Relaxed surfaces of BaSi4O9 (P321)

Miller indices refer to the conventional cell with roughly a = 11.2 Å, c = 4.5 Å. A slab's termination, or an adsorbate's site, needn't be the most stable one. Unless it was free, the lattice is the bulk crystal's, which may come from another functional.

A (11-21) slab (9 Ba, 81 O and 36 Si atoms), relaxed in r2SCAN with the first 47 atoms held:
126
Lattice="12.1258 0 0 -3.5718 11.5878 0 0 0 28.0531" pbc="T T F"
O 7.925 2.227 12.029
O -1.6 7.425 12.091
O 1.05 6.762 12.406
O 2.558 4.635 12.508
O -0.787 11.102 12.476
O 9.095 0.146 12.81
O 5.781 6.552 12.803
O 8.278 11.214 12.846
Si -0.273 7.56 12.994
Si 8.966 9.72 12.976
O 10.092 3.783 13.134
Ba 1.572 2.13 13.236
Ba 8.481 5.997 13.225
Ba 3.233 9.871 13.225
Si 5.1 3.933 13.279
Si 2.256 6.032 13.279
O 0.376 9.019 13.261
Si 10.51 0.238 13.59
Si 7.596 2.36 13.609
O 4.405 2.456 13.578
O 6.718 3.761 13.6
O 3.44 7.11 13.553
O 7.814 8.756 13.665
O 11.107 1.676 14.004
O -1.957 9.524 14.041
O 1.075 11.346 14.049
Si -0.412 10.393 14.058
O 6.618 1.224 14.298
O -0.78 6.684 14.298
O 4.558 5.005 14.373
Si 4.982 6.749 14.399
O 5.336 8.509 14.448
Si 4.987 1.251 14.549
O 8.795 2.321 14.685
Si 10.376 3.105 14.739
O -0.206 3.978 14.754
O 1.615 5.699 14.773
O 2.335 0.107 14.919
Si 6.76 9.158 14.882
O 6.631 10.812 14.86
Si 0.018 5.528 15.164
O 6.559 6.436 15.197
O 9.586 4.477 15.539
O 0.061 9.675 15.6
O 2.711 9.012 15.915
O 4.445 1.764 15.986
O 4.219 6.884 16.018
O 6.853 6.792 7.882
O 9.171 5.135 8.366
Ba 6.805 4.409 8.508
O 6.046 0.711 8.83
O -0.39 4.584 9.002
Si 7.256 7.649 9.123
O 0.832 2.237 9.216
O 6.52 9.128 9.186
O 3.759 9.391 9.241
Si 10.353 5.369 9.358
O 4.15 3.36 9.486
O 8.812 8.02 9.487
Ba 11.962 0.047 9.602
Ba 1.922 7.665 9.573
O -1.196 6.885 9.74
Si 0.69 3.688 9.828
Si 5.152 9.641 9.93
O 3 0.446 9.973
O 1.967 4.738 10.005
Si 3.802 1.933 10.25
Si 5.906 0.24 10.296
O -0.84 9.37 10.268
O 5.743 11.199 10.279
O 6.68 6.763 10.46
Si -2.005 8.171 10.515
O 3.974 6.187 10.69
O 9.797 4.664 10.817
O 1.409 10.459 10.806
Si 3.388 4.35 10.893
Si -0.214 10.74 10.947
O 10.06 1.869 11.025
O 5.054 1.387 11.132
O 7.203 0.02 11.269
Si 8.694 0.822 11.335
O 2.791 2.697 11.255
Si 5.291 6.986 11.307
O 5.036 8.64 11.325
O -0.038 3.464 11.37
O 9.136 9.321 11.449
Si 10.467 3.399 11.584
O 4.909 4.196 11.731
O 7.349 8.826 16.339
Si 1.93 0.416 16.436
O 1.246 1.912 16.469
O 10.693 2.384 16.457
Si 1.311 9.626 16.592
Ba 3.261 4.525 16.661
O -0.152 5.918 16.696
Ba 8.55 0.733 16.844
Si 6.653 6.121 16.818
Si 3.632 8.071 16.891
O -2.823 10.958 16.855
Si 9.082 4.545 17.086
O 8.251 5.948 17.106
O 1.881 11.115 17.12
O 5.895 4.7 17.234
Ba -1.908 8.384 17.266
Si 4.685 0.947 17.378
Si -0.097 2.243 17.365
O 4.75 9.2 17.385
O 8.059 3.317 17.542
O 3.114 0.515 17.629
Si 6.336 8.895 17.641
O 0.756 8.686 17.805
O 2.8 7.244 18.014
O 6.306 7.299 17.961
O 5.707 2.007 18.082
O 0.383 3.663 18.078
Si -0.295 5.155 18.135
O 10.235 4.857 18.228
O 6.859 10.332 18.246
Si 6.535 3.527 18.336
Si 8.452 10.943 18.324
O 11.772 1.009 18.433
O 0.471 6.246 19.032
Si 1.465 7.656 18.997
O -2.856 9.9 19.138
O 6.552 3.956 19.789
O 1.744 8.307 20.335

A (10-10) slab (6 Ba, 54 O and 24 Si atoms), relaxed in r2SCAN:
84
Lattice="4.4875 0 0 0 11.2649 0 0 0 34.9751" pbc="T T F"
Si 3.263 4.577 7.828
O 2.723 3.06 7.925
O 4.057 10.304 7.984
O 0.978 1.184 8.518
O 0.868 9.873 8.677
Si 2.145 2.07 9.116
Si 4.478 0.027 9.33
O 2.831 5.252 9.295
Ba 4.044 7.86 9.416
O 3.369 1.261 9.78
O 1.645 3.114 10.334
O 3.353 10.132 10.364
Si 2.209 4.62 10.718
O 0.922 0.094 10.769
O 1.004 5.647 11.073
Si 2.041 10.309 11.243
O 1.552 8.737 11.488
O 3.422 4.382 11.78
O 3.421 6.909 11.826
Si 4.47 5.633 12.526
Ba 0.05 1.868 12.558
Si 2.236 7.702 12.598
O 2.238 10.972 12.74
O 1.042 4.345 13.231
O 1.032 6.88 13.299
O 2.983 8.661 13.729
O 3.427 5.648 13.985
Si 2.659 10.236 14.142
Si 2.232 4.601 14.311
O 3.96 11.123 14.479
O 2.997 3.162 14.637
O 1.498 1.229 15.155
O 1.504 9.99 15.248
O 1.474 5.059 15.712
Si 0.469 0.009 15.918
Si 2.666 2.094 15.861
Ba 0.007 7.519 15.856
O 3.938 1.331 16.494
O 3.933 10.1 16.753
O 2.26 3.011 17.165
Si 1.84 4.598 17.26
O 1.486 0.046 17.376
O 3.002 5.679 17.599
Si 2.648 10.231 17.715
O 2.228 8.643 17.81
O 0.555 4.467 18.222
O 0.55 6.963 18.481
Ba 4.481 1.887 19.119
Si 4.018 5.641 19.057
Si 1.821 7.727 19.114
O 3.013 10.691 19.263
O 2.984 4.358 19.728
O 2.99 6.862 19.82
O 1.491 8.794 20.338
O 0.528 5.49 20.496
Si 2.256 10.234 20.664
Si 1.828 4.604 20.834
O 1.06 0.016 20.99
O 1.504 3.028 21.246
O 3.456 1.247 21.676
O 3.446 9.978 21.744
O 2.249 5.34 22.236
Si 0.017 0 22.449
Si 2.252 2.07 22.377
Ba 4.438 7.501 22.417
O 1.067 1.277 23.149
O 1.066 10.014 23.195
O 2.935 3.105 23.488
Si 2.446 4.676 23.732
O 3.483 0.014 23.903
O 3.566 5.726 24.206
Si 2.279 10.252 24.257
O 1.135 4.499 24.611
O 2.842 8.747 24.641
O 1.118 6.893 25.195
Ba 0.444 2.227 25.559
Si 0.009 5.659 25.645
O 1.657 10.885 25.68
Si 2.343 7.702 25.859
O 3.619 4.24 26.298
O 3.509 6.817 26.457
O 0.43 4.671 26.991
O 1.764 8.692 27.05
Si 1.225 10.209 27.147

A (11-21) slab (9 Ba, 81 O and 36 Si atoms), relaxed in r2SCAN with the first 44 atoms held:
126
Lattice="12.1258 0 0 -3.5718 11.5878 0 0 0 26.268" pbc="T T F"
O 7.925 2.227 11.348
O -1.6 7.425 11.41
O 1.05 6.762 11.725
O 2.558 4.635 11.827
O -0.787 11.102 11.795
O 9.095 0.146 12.129
O 5.781 6.552 12.122
O 8.278 11.214 12.165
Si -0.273 7.56 12.313
Si 8.966 9.72 12.295
O 10.092 3.783 12.453
Ba 8.481 5.997 12.544
Ba 3.233 9.871 12.544
Ba 1.572 2.13 12.555
Si 5.1 3.933 12.599
Si 2.256 6.032 12.599
O 0.376 9.019 12.58
Si 10.51 0.238 12.91
Si 7.596 2.36 12.928
O 4.405 2.456 12.897
O 6.718 3.761 12.919
O 3.44 7.11 12.872
O 7.814 8.756 12.984
O 11.107 1.676 13.323
O -1.957 9.524 13.361
Si -0.412 10.393 13.377
O 1.075 11.346 13.368
O 6.618 1.224 13.617
O -0.78 6.684 13.617
O 4.558 5.005 13.692
Si 4.982 6.749 13.718
O 5.336 8.509 13.767
Si 4.987 1.251 13.868
O 8.795 2.321 14.004
Si 10.376 3.105 14.059
O -0.206 3.978 14.074
O 1.615 5.699 14.092
O 2.335 0.107 14.239
Si 6.76 9.158 14.201
O 6.631 10.812 14.179
Si 0.018 5.528 14.483
O 6.559 6.436 14.517
O 9.586 4.477 14.858
O 0.061 9.675 14.919
O 8.84 5.146 7.778
O -0.532 4.642 8.35
O 0.718 2.209 8.461
O 8.769 8.545 8.462
O 6.282 8.909 8.534
O 4.047 3.372 8.725
Si 10.099 5.304 8.699
O 3.604 10.127 8.739
Ba 6.973 3.608 8.905
O 7.736 1.07 9.049
O -1.5 6.842 9.02
Ba 1.144 7.143 9.007
Ba 8.364 11.526 9.003
O 5.303 1.216 9.1
Si 0.531 3.621 9.119
Si 7.422 7.795 9.085
O 2.919 0.372 9.295
Si 3.787 1.832 9.337
O 1.85 4.582 9.358
O 6.251 6.587 9.403
Si 5.056 9.641 9.36
Si 2.81 11.539 9.47
O -0.806 9.227 9.638
Si -2.258 8.144 9.875
O 5.834 10.955 9.886
O 3.773 6.02 10.047
O 9.642 4.482 10.104
O 1.427 10.496 10.053
Si 3.353 4.266 10.198
O 8.357 7.27 10.334
Si -0.202 10.653 10.253
O 10.075 1.778 10.363
Si 8.589 0.804 10.546
O 4.705 8.459 10.504
O 3.03 2.544 10.604
Si 5.109 6.823 10.586
O -0.11 3.433 10.669
O -2.928 9.504 10.743
Si 10.401 3.289 10.929
O 3.492 11.563 10.949
O 4.964 4.145 11.013
O 4.388 1.785 15.25
O 4.221 6.878 15.422
O 2.695 9.073 15.49
O 7.456 8.777 15.589
O 1.143 1.83 15.724
Si 2.016 0.443 15.803
Ba 8.488 0.466 15.803
O 10.661 2.361 15.785
Ba 3.292 4.256 15.902
O -0.489 5.953 15.941
Ba -2.004 8.191 15.901
Si 1.256 9.675 16.012
Si 6.729 6.174 16.133
Si 3.775 8.136 16.346
O 6.472 1.682 16.389
O 8.332 5.972 16.374
O -2.566 10.838 16.411
Si 9.175 4.564 16.457
O 5.967 4.704 16.515
Si 4.779 1.164 16.745
Si -0.136 2.22 16.695
O 1.686 11.122 16.666
O 4.965 9.169 16.785
O 6.693 10.767 16.915
O 3.136 0.724 16.975
Si 6.439 3.19 17.005
O 1.601 5.676 16.959
O 8.076 3.456 17.108
O 0.678 8.522 17.064
Si 6.649 8.985 17.053
O 6.431 7.307 17.282
O 0.339 3.587 17.44
Si -0.16 5.18 17.411
Si 8.227 10.949 17.389
O 10.317 4.804 17.589
Si 1.392 7.133 17.641
O 4.963 2.631 17.733
O 2.958 7.662 17.717
O -0.257 0.962 17.791
O 8.093 9.388 18.034
O 0.114 6.467 18.514

A (02-21) slab (12 Ba, 108 O and 48 Si atoms), relaxed in r2SCAN with the first 74 atoms held:
168
Lattice="11.2649 0 0 -5.6324 13.2561 0 0 0 30.0548" pbc="T T F"
O -2.458 9.647 12.247
Si 4.607 8.922 12.411
O -0.577 2.74 12.504
Ba 1.883 11.515 12.54
O -0.002 0.305 12.636
Si 4.577 0.578 12.921
O 8.611 1.174 12.907
O 3.035 8.912 12.923
Si 5.632 11.803 12.867
O 0.038 9.473 12.989
O 5.531 5.137 13.105
Si 2.041 7.596 13.097
O 5.308 7.596 13.097
O 5.531 10.054 13.089
O 0.038 5.718 13.204
O 2.978 0.761 13.287
Si 10.209 1.357 13.272
Si 5.632 3.388 13.327
O 3.035 6.279 13.27
O 5.63 1.63 13.557
Ba 1.883 3.676 13.654
O -0.577 12.451 13.69
Si 4.607 6.269 13.783
O 8.806 5.544 13.947
O -4.375 11.962 14.108
O 4.378 11.959 14.111
Si -1.02 6.295 14.293
O -1.279 7.892 14.445
Si 2.081 0.05 14.475
O 6.928 3.615 14.505
O 1.241 7.844 14.489
O 4.438 3.486 14.624
Ba -3.766 9.115 14.748
Si 0 9.115 14.748
O 10.071 1.487 14.872
O 1.295 1.358 14.991
Si 7.714 4.924 15.021
O 1.241 10.386 15.008
O -1.279 10.338 15.052
Si -1.02 11.934 15.203
O 4.378 6.27 15.386
O 6.889 6.268 15.388
O -2.458 12.685 15.55
Si 4.607 11.96 15.713
Ba 7.515 1.297 15.842
O -0.577 5.779 15.806
O -0.002 3.344 15.939
Si 0 1.585 16.17
Si 4.577 3.616 16.224
O 8.611 4.212 16.209
O 3.035 11.951 16.226
O 0.038 12.512 16.292
O 5.531 8.176 16.407
Si 2.041 10.634 16.399
O 5.308 10.634 16.399
O 5.531 13.092 16.391
O 0.038 8.756 16.507
O 2.978 3.799 16.589
Si -1.056 4.396 16.575
Si 5.632 6.427 16.629
O 3.035 9.317 16.573
O 5.63 4.668 16.86
O 5.056 2.233 16.993
Ba 1.883 6.714 16.956
Si 4.607 9.307 17.086
O -2.458 8.582 17.249
O 1.257 1.744 17.411
O 10.01 1.741 17.413
Si -1.02 9.333 17.596
O -1.279 10.93 17.747
Si 2.081 3.088 17.778
O 6.928 6.654 17.808
O 1.241 10.882 17.791
O 4.438 6.524 17.927
O 0.36 10.753 8.368
O 4.675 7.57 8.527
O 6.783 0.141 8.693
Si 1.414 11.865 9.032
O 5.185 10.128 9.118
Ba 1.754 8.258 9.209
O -1.228 12.713 9.156
O 2.891 11.301 9.345
O 5.289 12.78 9.284
Si 4.572 6.161 9.502
O 5.06 2.034 9.573
O 5.186 4.628 9.628
O 2.97 5.9 9.581
Si -0.862 11.104 9.605
O 0.545 5.923 9.711
Si 5.426 8.593 9.748
O 2.829 3.41 9.834
O -2.514 10.803 9.837
Si 4.545 11.504 9.81
Ba 1.854 0.443 9.894
O 0.388 3.262 9.929
Si 5.575 0.489 9.954
Si 1.667 4.631 10.015
Si 4.412 3.313 10.304
O -0.499 9.565 10.403
O 5.639 6.924 10.471
O 6.929 8.968 10.489
O 0.503 11.8 10.488
O 9 2.57 10.623
O 4.213 8.808 10.87
O 6.925 0.833 11.036
Si -0.858 3.344 10.967
Si -3.472 10.253 11.034
O -1.194 4.906 11.195
Ba 7.656 5.773 11.34
O 4.522 0.362 11.364
Si 0.101 6.055 11.455
O 4.399 11.55 11.498
Si 7.833 1.983 11.628
O 1.441 4.862 11.598
O -1.18 7.332 11.58
O -4.3 11.512 11.633
O 1.262 7.397 11.706
Si -0.987 8.943 11.825
O 4.41 3.251 11.961
O 6.973 3.273 12.118
Ba -3.75 12.146 17.828
Si 0.079 12.069 18.041
O -1.13 4.573 18.18
Si 7.72 7.967 18.338
O 1.347 4.321 18.42
O 6.856 0.091 18.48
Si 4.597 1.812 18.455
O 4.368 0.178 18.575
O 4.192 9.265 18.652
O 3.155 2.432 18.844
O 0.339 6.445 18.947
O 6.902 9.269 18.939
O 5.438 11.278 18.906
Si 10.202 1.749 19.037
O -0.645 8.669 19.134
Ba 7.679 4.512 19.26
O 8.629 1.744 19.498
O 5.667 2.403 19.495
Si 0.097 4.731 19.518
Si 4.528 6.723 19.543
O -2.651 7.251 19.501
Si -1.026 7.026 19.588
Si 5.423 9.593 19.714
O 10.836 0.366 19.848
O -0.288 2.949 19.843
Si 7.658 0.47 19.857
O 2.951 6.718 19.947
O -0.177 11.739 19.855
Si 4.597 12.05 20.027
O 5.193 5.343 20.214
O 2.994 12.395 20.198
Si -1.421 12.727 20.214
O 5.275 7.981 20.324
O -2.953 12.401 20.347
Ba 1.743 9.368 20.399
O -1.169 5.591 20.456
O 1.266 4.777 20.846
O 4.8 10.625 20.983
Si 5.501 2.057 21.136
O 6.892 1.049 21.175
Ba 1.738 1.775 21.162
O 4.499 0.685 21.27
O 3.922 2.977 21.284
Si 2.181 6.065 21.298
Si 4.632 4.423 21.466
O 6.044 3.54 21.868
O 1.45 7.338 21.886
O 3.501 5.389 22.149

A (20-21) slab (12 Ba, 108 O and 48 Si atoms), relaxed in r2SCAN with the first 67 atoms held:
168
Lattice="11.2649 0 0 5.6324 13.2561 0 0 0 29.1829" pbc="T T F"
Ba 9.382 0.638 12.122
O 9.969 13.041 12.112
O 12.459 12.911 12.231
O 5.635 11.589 12.264
Si 5.632 0.94 12.436
O 5.734 7.808 12.419
Si 14.816 9.735 12.365
O 4.375 2.163 12.698
O 6.887 2.166 12.695
Si 12.285 3.257 12.762
Si 6.658 3.763 12.83
O 8.23 4.275 12.863
O 13.723 8.613 12.894
O 11.227 7.859 13.006
O 11.841 1.706 13.151
Ba 3.766 6.077 13.217
Si 11.265 6.077 13.217
O 11.841 10.447 13.283
O 11.227 4.294 13.428
O 2.458 3.54 13.539
O 8.23 7.878 13.57
Si 6.658 8.39 13.603
Si 12.285 8.896 13.671
O 4.375 9.99 13.735
O 6.887 9.987 13.738
O 5.734 4.345 14.015
Si 5.632 11.213 13.997
Si 3.551 2.418 14.068
O 5.635 0.564 14.17
O 6.826 12.498 14.202
Ba 9.382 11.515 14.311
O 15.602 12.368 14.321
Si 1.056 0.825 14.465
O 10.024 6.229 14.505
O 12.543 6.277 14.461
O 2.654 1.174 14.678
O 5.957 7.596 14.868
Si 9.224 7.596 14.868
O 8.287 0.761 15.058
O 10.024 8.962 15.231
Si 6.688 1.11 15.271
O 12.543 8.914 15.275
O 4.337 2.823 15.415
Ba 9.382 3.676 15.425
O 6.826 2.694 15.534
O 11.267 1.371 15.566
Si 5.632 3.978 15.739
O 5.734 10.846 15.721
Si 14.816 12.774 15.668
O 4.375 5.202 16.001
O 6.887 5.204 15.998
Si 12.285 6.295 16.064
Si 6.658 6.801 16.133
O 8.23 7.313 16.166
O 13.723 11.651 16.197
O 11.227 10.897 16.308
O 11.841 4.745 16.453
Si 11.265 9.115 16.519
Ba 15.031 9.115 16.519
O 6.209 0.229 16.585
O 11.227 7.332 16.73
O 13.723 6.578 16.842
O 8.23 10.916 16.873
Si 6.658 11.428 16.906
Si 12.285 11.934 16.974
O 6.887 13.025 17.04
O 15.64 13.028 17.038
O 15.582 13.217 7.891
O 5.889 1.713 8.222
O 13.959 7.837 8.392
Ba 15.558 10.664 8.434
O 11.182 9.481 8.585
O 10.155 2.7 8.688
Si 9.677 1.156 8.864
O 1.258 2 9.022
O 5.07 8.06 9.009
Si 12.66 8.64 8.992
O 12.264 12.432 9.001
O 5.266 5.436 9.169
Si 6.58 0.823 9.314
Si 3.94 6.802 9.301
O 13.239 10.129 9.34
Si 11.548 10.999 9.348
Ba 4.005 2.892 9.426
O 11.547 4.789 9.531
O 2.707 5.614 9.545
O 9.924 11.7 9.523
O 8.218 1.102 9.637
Si 1.096 0.518 9.723
O 6.474 12.067 9.747
Si 11.291 3.174 9.855
O 11.972 7.436 9.92
O 10.807 0.829 10.214
O 8.067 4.904 10.246
O 2.628 0.417 10.31
Si 6.499 5.491 10.274
Si 12.515 5.883 10.264
O 6.857 7.055 10.486
O 6.696 9.538 10.61
O 5.732 1.211 10.691
Si 5.519 8.188 10.704
Ba 9.345 8.296 10.703
Si 9.238 12.435 10.798
O 4.182 7.018 10.907
O 4.335 9.439 11.021
O 11.496 10.651 10.97
O 10.021 3.317 11.112
Si 6.681 11.089 11.098
O 12.485 3.137 11.172
O 5.931 4.54 11.54
Si 9.125 4.617 11.476
O 8.256 11.319 11.551
O 9.99 5.938 11.907
O 12.546 5.852 11.92
O 14.02 11.092 11.97
Si 12.434 11.343 12.066
Si 11.188 0.934 17.296
Ba 3.728 1.149 17.328
Si 3.536 5.442 17.327
O 5.812 7.236 17.413
O 5.582 3.6 17.584
O 9.991 2.17 17.72
Si 12.325 3.936 17.723
O 10.024 9.264 17.828
O 1.136 2.275 17.855
O 2.658 4.13 17.853
O 12.514 9.321 17.911
Si 9.151 10.566 18.213
O 5.972 10.651 18.209
O 8.15 3.795 18.35
O 12.688 11.98 18.533
O 11.14 4.485 18.683
O 4.22 5.779 18.733
O 9.99 11.888 18.691
Si 6.586 4.061 18.757
Ba 9.082 7.011 18.804
O 4.086 8.196 18.937
O 5.526 0.669 19.023
Si 9.147 2.675 19.014
Si 5.431 7.01 19.124
O 11.386 0.611 19.186
O 6.55 5.581 19.349
O 6.672 8.179 19.461
Si 12.317 9.372 19.534
O 8.185 10.174 19.459
O 8.256 1.391 19.554
Si 1.284 1.666 19.578
Si 6.572 9.816 19.569
Si 11.406 12.226 19.592
O 2.815 1.432 19.782
Ba 15.224 11.938 19.855
Si 6.666 1.3 19.952
O 11.611 7.883 19.952
O 6.282 2.938 20.051
O 12.854 5.206 20.135
O 11.508 10.627 20.207
O 9.783 3.39 20.341
Si 11.246 4.256 20.321
O 13.787 9.411 20.337
Si 3.484 8.013 20.458
O 12.179 2.892 20.612
Ba 3.742 4.005 20.613
Si 12.247 6.583 20.737
O 5.669 10.363 20.736
O 4.775 7.065 20.838
O 12.207 13.151 20.885
O 10.883 5.681 21.207
O 13.591 7.2 21.413
